Relaxed point defects in BaIrAs2 (P21/m)

Each is one defect in a periodic cell, named by the atoms that it adds and removes. Nearby atoms may have rearranged, and its site needn't be the most stable one. Unless it was free, the lattice is the bulk crystal's, which may come from another functional.

One Ba vacancy (As32Ba15Ir16), relaxed in r2SCAN:
63
Lattice="-0.1455 0 -11.6107 8.1558 -8.0758 -11.4357 -8.1558 -8.0758 11.4357" pbc="T T T"
Ir 4.98 -9.059 -17.253
Ir 4.953 -5.06 -17.29
As 4.969 -11.087 -15.897
As 4.941 -7.053 -15.853
Ba 2.79 -5.077 -14.155
Ba 2.846 -9.038 -14.145
Ba 7.087 -9.058 -13.895
As 0.719 -12.866 -11.785
As 0.634 -9.079 -11.632
As 0.516 -5.211 -11.639
As 4.802 -5.032 -11.564
As 4.856 -8.902 -11.519
As 3.35 -10.885 -11.417
As 3.235 -7.014 -11.395
Ba 0.952 -2.825 -9.046
Ba 1.059 -11.302 -8.943
Ba 1.011 -7.08 -8.913
Ba 5.363 -7.019 -8.836
As -1.081 -9.099 -7.259
As -1.092 -5.032 -7.214
As 3.071 -5.046 -7.168
As -1.053 -13.138 -7.093
As 3.083 -9.081 -7.079
As -1.061 -0.97 -7.13
Ir -3.172 -9.077 -5.899
Ir -1.129 -7.077 -5.861
Ir -1.094 -11.08 -5.791
Ir 0.958 -9.104 -5.803
Ir -3.173 -5.046 -5.845
Ir 0.971 -5.028 -5.828
Ir -1.098 -3.02 -5.786
Ir -1.1 -15.141 -5.694
Ir 0.987 -13.115 -5.686
Ir 3.045 -11.092 -5.664
Ir 3.062 -7.047 -5.729
Ir 3.022 -3.046 -5.739
As -3.225 -11.099 -4.523
As -3.208 -7.081 -4.473
As 0.929 -7.066 -4.471
As 0.932 -3.044 -4.372
As 0.957 -15.135 -4.305
As 0.946 -11.085 -4.341
Ba -5.318 -9.156 -2.818
Ba -1.189 -13.083 -2.676
Ba -1.153 -5.116 -2.716
Ba -1.192 -9.085 -2.637
Ba -5.188 -5.025 -2.642
As -3.488 -9.24 -0.143
As -5.139 -7.369 -0.145
As -4.991 -11.225 -0.031
As -7.239 -8.567 -0.037
As -3.114 -4.654 -0.02
As -1.008 -3.355 -0.008
As -0.794 -11.05 0.073
As -0.863 -7.192 0.09
As -0.543 -14.815 0.199
Ba -3.213 -7.032 2.481
Ba -2.994 -11.109 2.621
Ba -2.971 -2.946 2.711
As -5.118 -9.065 4.374
As -5.085 -5.042 4.39
Ir -7.194 -9.077 5.727
Ir -5.116 -7.056 5.779
